Relaxed structures: AlAs0.0625P0.9375/ZnS0.5Te0.5 on GaAs0.8125P0.1875(110)

Each layer is strained to the substrate's lattice, and an alloy is one quasirandom cell.

Bulk ZnS0.5Te0.5, strained in its (110) plane (8 S, 8 Te and 16 Zn atoms), relaxed in r2SCAN+rVV10:
32
Lattice="7.9352 0 0 0 11.222 0 0 0 8.2323" pbc="T T T"
Zn 3.792 0.036 0.851
Zn 0.021 5.446 0.891
S 1.911 9.909 0.95
Zn 0.136 0.208 1.01
S 1.94 4.098 0.983
S 6.02 4.097 0.961
Zn 3.981 5.272 1.009
Te 5.985 9.887 0.986
Zn 6.128 2.819 2.897
Zn 1.973 8.62 2.88
S 0.069 1.478 3.019
Te 3.935 1.454 3.046
Te 3.902 6.898 3.03
Zn 1.848 2.976 3.075
Te 0.046 6.908 3.061
Zn 5.936 8.45 3.117
Zn 0.02 0.371 5.124
Zn 3.764 5.438 5.149
S 1.905 4.073 5.2
Te 5.987 4.102 5.173
Te 1.936 9.871 5.178
Te 5.999 9.906 5.228
Zn 0.158 5.61 5.332
Zn 3.947 0.222 5.355
S 0.05 1.47 7.242
Zn 1.958 2.822 7.226
Te 3.933 6.914 7.249
Zn 6.151 8.251 7.223
S 3.914 1.509 7.279
Zn 5.971 2.669 7.347
S 0.079 6.891 7.277
Zn 1.829 8.433 7.367

A superlattice of the two layers (32 Al, 2 As, 30 P, 16 S, 16 Te and 32 Zn atoms), relaxed in r2SCAN:
128
Lattice="7.9352 0 0 0 11.222 0 0 0 31.7428" pbc="T T T"
P 1.972 4.238 0.949
Al 0.007 11.22 0.903
Al 3.961 0 0.955
P 5.968 4.242 0.991
Al 0.007 5.592 0.993
P 1.972 9.898 0.964
P 5.964 9.898 0.963
Al 3.966 5.514 1.096
P 3.97 1.46 2.847
P -0.001 7.086 2.843
As 7.934 1.464 2.852
Al 2.017 2.861 2.868
Al 5.919 2.868 2.899
P 3.969 7.086 2.878
Al 1.981 8.463 2.861
Al 5.956 8.47 2.861
Al 3.967 0.033 4.767
P 1.992 4.284 4.779
P 5.943 4.287 4.803
Al 0.001 5.651 4.761
Al 3.967 5.666 4.794
P 1.993 9.864 4.791
P 5.942 9.866 4.789
Al 0.001 11.212 4.805
P 0.001 1.463 6.678
P 3.967 1.467 6.672
Al 1.985 2.843 6.683
Al 5.951 2.841 6.696
P 0.001 7.073 6.674
P 3.966 7.078 6.696
Al 1.989 8.442 6.696
Al 5.946 8.439 6.686
Al 0.001 0.006 8.56
Al 3.967 0.037 8.579
P 1.989 4.275 8.593
P 5.946 4.277 8.601
Al 0.001 5.646 8.584
Al 3.967 5.651 8.59
P 1.99 9.874 8.6
P 5.945 9.876 8.578
P 3.97 1.455 10.494
As 7.933 1.455 10.529
Al 2.025 2.862 10.512
Al 5.91 2.872 10.521
P 3.97 7.083 10.491
P 7.934 7.081 10.483
Al 1.983 8.452 10.516
Al 5.952 8.459 10.487
Al 3.964 0.041 12.417
P 1.992 4.288 12.418
P 5.944 4.289 12.438
Al 0.01 5.643 12.382
Al 3.958 5.661 12.398
P 5.943 9.864 12.414
P 1.994 9.866 12.452
Al 0.004 11.218 12.499
Al 5.955 8.294 14.195
P 3.948 1.495 14.288
Al 1.978 2.823 14.292
Al 5.959 2.79 14.295
P 0.024 7.026 14.295
P 3.946 7.029 14.316
Al 1.98 8.399 14.32
P 0.021 1.484 14.354
Zn 3.801 0.055 16.106
Zn 0.01 5.511 16.071
Zn 3.968 5.473 16.063
S 1.962 4.121 16.227
S 5.977 4.124 16.183
S 1.949 9.809 16.199
Zn 0.141 0.182 16.286
Te 5.97 9.834 16.311
Zn 6.102 2.79 18.131
Zn 1.977 8.53 18.155
Te 3.923 1.411 18.34
S 0.06 1.452 18.304
Zn 1.851 2.948 18.342
Te 3.902 6.817 18.286
Te 0.053 6.822 18.352
Zn 5.939 8.346 18.412
Zn 0.018 0.33 20.399
Te 5.991 4.039 20.436
Zn 3.77 5.367 20.416
Te 1.932 9.823 20.432
S 1.905 4.017 20.485
Te 6.002 9.853 20.494
Zn 3.948 0.165 20.646
Zn 0.159 5.549 20.627
S 0.047 1.41 22.524
Zn 1.959 2.759 22.508
Te 3.933 6.862 22.508
Zn 6.149 8.201 22.494
S 3.915 1.444 22.573
Zn 5.969 2.609 22.617
S 0.078 6.841 22.563
Zn 1.83 8.385 22.624
Zn 0.023 5.391 24.409
S 1.916 9.848 24.448
Zn 3.799 11.198 24.385
Zn 0.135 0.141 24.52
S 1.943 4.045 24.492
S 6.018 4.048 24.456
Zn 3.981 5.222 24.508
Te 5.987 9.816 24.514
Zn 6.121 2.772 26.392
Zn 1.977 8.55 26.371
S 0.068 1.438 26.509
Te 3.902 6.823 26.548
Te 3.934 1.406 26.575
Zn 1.849 2.93 26.594
Te 0.054 6.837 26.594
Zn 5.939 8.367 26.647
Zn 0.015 0.322 28.595
Te 1.932 9.827 28.647
S 1.894 4.006 28.731
Te 5.996 4.015 28.689
Zn 3.776 5.34 28.667
Te 6.012 9.854 28.743
Zn 3.957 0.153 28.878
Zn 0.142 5.553 28.883
Te 3.959 6.961 30.683
S 0.022 1.385 30.756
S 3.943 1.41 30.848
Zn 1.962 2.822 30.822
S 0.033 6.916 30.819
Zn 6.129 8.424 30.915
Zn 1.838 8.464 30.89
Zn 5.966 2.719 30.96
